Relaxed structures: RhAsP

In RhAsP, a fraction x of the Rh atoms was replaced by Co. Every composition used one cell of 12 atoms with 4 of these sites, and the atoms and the lattice relaxed.

RhAsP (P21/c), relaxed in HSE06 (VASP):
{"group": "P2_1/c", "cell": {"a": 5.895, "b": 5.914, "c": 5.956, "beta": 113.21}, "sites": [["As", "4e", 0.3397, 0.6228, 0.1372], ["P", "4e", 0.1589, 0.1283, 0.8193], ["Rh", "4e", 0.2188, 0.0085, 0.2084]]}

RhAsP (P21/c), relaxed in PBEsol (VASP):
{"group": "P2_1/c", "cell": {"a": 5.906, "b": 5.919, "c": 5.972, "beta": 113.04}, "sites": [["As", "4e", 0.3409, 0.6241, 0.1356], ["P", "4e", 0.1586, 0.1297, 0.819], ["Rh", "4e", 0.2178, 0.0087, 0.2067]]}

CoRh3As4P4 (P1), relaxed in PBEsol (VASP):
12
Lattice="5.8567 -0.0025 -0.048 -0.0025 5.8536 -0.0009 -2.3178 0.0001 5.4427" pbc="T T T"
As 1.657 3.705 0.742
P 4.564 5.108 0.963
Co 0.788 0.056 1.112
Rh 3.905 2.974 1.552
P 0.203 2.106 1.719
As 2.966 0.714 1.914
As 0.511 5.139 3.389
P 3.347 3.686 3.667
Rh -0.36 2.869 3.84
Rh 2.743 5.806 4.278
P -0.968 0.746 4.517
As 1.862 2.2 4.669

CoRhAs2P2 (Pc), relaxed in PBEsol (VASP):
{"group": "Pc", "cell": {"a": 5.806, "b": 5.787, "c": 5.856, "beta": 114.1}, "sites": [["As", "2a", 0.3526, 0.3717, 0.1442], ["As", "2a", 0.6667, 0.1188, 0.8696], ["Co", "2a", 0.7828, 0.2608, 0.2931], ["P", "2a", 0.146, 0.1229, 0.314], ["P", "2a", 0.8352, 0.3883, 0.671], ["Rh", "2a", 0.2167, 0.2426, 0.708]]}

CoRhAs2P2 (Pc), relaxed in r2SCAN (VASP):
{"group": "Pc", "cell": {"a": 5.839, "b": 5.821, "c": 5.881, "beta": 113.8}, "sites": [["As", "2a", 0.3515, 0.3702, 0.1457], ["As", "2a", 0.6667, 0.121, 0.8674], ["Co", "2a", 0.7823, 0.2611, 0.2916], ["P", "2a", 0.1469, 0.1244, 0.3153], ["P", "2a", 0.8355, 0.3855, 0.6708], ["Rh", "2a", 0.217, 0.2424, 0.7093]]}

Co3RhAs4P4 (P1), relaxed in PBEsol (VASP):
12
Lattice="5.7455 0.0023 -0.0978 0.0023 5.7133 0.0021 -2.321 0.001 5.3056" pbc="T T T"
As 1.684 3.539 0.673
P 4.4 4.921 0.824
Rh 0.767 0.049 1.088
Co 3.822 2.914 1.477
P 0.113 2.145 1.727
As 2.984 0.753 1.897
As 0.503 4.962 3.404
P 3.299 3.635 3.492
Co -0.406 2.813 3.735
Co 2.662 5.657 4.126
P -1.032 0.792 4.299
As 1.764 2.12 4.519

Co3RhAs4P4 (P1), relaxed in r2SCAN (VASP):
12
Lattice="5.778 0.001 -0.0792 0.001 5.7475 0.0017 -2.3165 0.0011 5.3334" pbc="T T T"
As 1.685 3.553 0.693
P 4.429 4.965 0.844
Rh 0.773 0.052 1.104
Co 3.847 2.932 1.491
P 0.118 2.168 1.74
As 3.011 0.745 1.909
As 0.511 5.003 3.435
P 3.328 3.639 3.524
Co -0.395 2.827 3.766
Co 2.692 5.688 4.155
P -1.021 0.782 4.33
As 1.797 2.144 4.544

CoAsP (P21/c), relaxed in PBEsol (VASP):
{"group": "P2_1/c", "cell": {"a": 5.682, "b": 5.639, "c": 5.72, "beta": 115.05}, "sites": [["As", "4e", 0.3436, 0.6292, 0.1368], ["Co", "4e", 0.2165, 0.009, 0.2085], ["P", "4e", 0.1539, 0.1364, 0.8262]]}

CoAsP (P21/c), relaxed in r2SCAN (VASP):
{"group": "P2_1/c", "cell": {"a": 5.712, "b": 5.674, "c": 5.743, "beta": 114.7}, "sites": [["As", "4e", 0.343, 0.6275, 0.1385], ["Co", "4e", 0.217, 0.0095, 0.2099], ["P", "4e", 0.1541, 0.1337, 0.8266]]}
